Relaxed surfaces of CaAl2Si2 (P-3m1)

Miller indices refer to the conventional cell with roughly a = 4.1 Å, c = 7.1 Å. A slab's termination, or an adsorbate's site, needn't be the most stable one. Unless it was free, the lattice is the bulk crystal's, which may come from another functional.

A (0001) slab with NH3 added as an adsorbate (Al12Ca6H3NSi12), relaxed in r2SCAN with the first 15 atoms held:
34
Lattice="0 7.1684 0 -6.208 3.5842 0 0 0 27.393" pbc="T T F"
Al -2.069 1.195 6.456
Al -4.139 4.779 6.456
Al 0 4.779 6.456
Si -4.139 2.389 6.82
Si 0 2.389 6.82
Si -2.069 5.974 6.82
Ca 0 0 8.894
Ca -2.069 3.584 8.894
Ca -4.139 7.168 8.894
Si -2.069 1.195 10.781
Si -4.139 4.779 10.781
Si 0 4.779 10.781
Al -4.139 2.389 11.529
Al 0 2.389 11.529
Al -2.069 5.974 11.529
Al -2.068 1.197 13.363
Al -4.14 4.777 13.363
Al -6.205 8.361 13.363
Si -4.138 2.389 14.112
Si -6.207 5.973 14.112
Si -2.068 5.973 14.114
Ca -2.068 3.593 15.996
Ca -4.128 7.162 15.997
Ca -0.007 7.163 15.996
Si -2.068 1.204 18.031
Si -4.146 4.773 18.031
Si -6.195 8.356 18.03
Al -4.136 2.389 18.399
Al -6.206 5.972 18.399
Al -2.066 5.971 18.552
N -2.068 5.973 20.587
H -2.071 5.019 20.939
H -2.898 6.452 20.928
H -1.244 6.453 20.939
